Computed properties of RbYCdN2 (P222)

This crystal was derived from RbYCdN2 (P-4m2; itself a randomly generated crystal) by rearranging the Y and Cd atoms into a pattern of space group P222.

Method
We optimised the atoms and lattice with plane-wave PBEsol in VASP, keeping the symmetry. We then ran the hybrid r2SCANh (VASP) and LAK (VASP) on the result. For comparison we relaxed it with the machine-learned potential MACE-MPA-0.

Computing times, on virtual CPUs of a shared server
Method | k-points | One run
PBEsol (VASP) | 5×4×4 | 4.7 min on 1 CPU
LAK (VASP) | 5×4×4 | 7.6 min on 2 CPUs
r2SCANh (VASP) | 3×3×2 | 3.1 min on 8 CPUs
MACE-MPA-0 | n/a | under 1 s on 1 CPU
One run is the wall time to compute the 10-atom cell from scratch, at fixed geometry with those k-points, plus any analysis of its bands, orbitals and charges, which differs between methods.

Properties
Property | Method and value
Band gap (eV) | PBEsol gives 0.31, r2SCANh gives 1.13, LAK gives 0.63
Formation energy (eV/atom) | PBEsol gives −0.289, MACE-MPA-0 gives −0.224
Volume per atom (Å³) | PBEsol gives 24.10, MACE-MPA-0 gives 25.10
Harmonic-mean electron mass (m_e) | PBEsol gives 0.291

In PBEsol the gap is indirect; the valence edge is mainly N p. Local-orbital optB88-vdW in the program SIESTA disagrees on the formation energy, giving −0.556 eV/atom.

Stability
At 0 K, PBEsol finds it unstable, with imaginary vibration at the zone centre (down to 36i cm⁻¹).

Structure
The crystal is orthorhombic (P222). Its primitive cell in fractional coordinates:
a, b, c = 5.894, 6.119, 6.68 Å; α, β, γ = 90°, 90°, 90°
N 0.765 0.2499 0.1369
N 0.235 0.7501 0.1369
N 0.235 0.2499 0.863
N 0.765 0.7501 0.863
Rb 0 0 0.5
Rb 0.5 0.5 0.5
Y 0 0.5 0
Y 0 0 0
Cd 0.5 0 0
Cd 0.5 0.5 0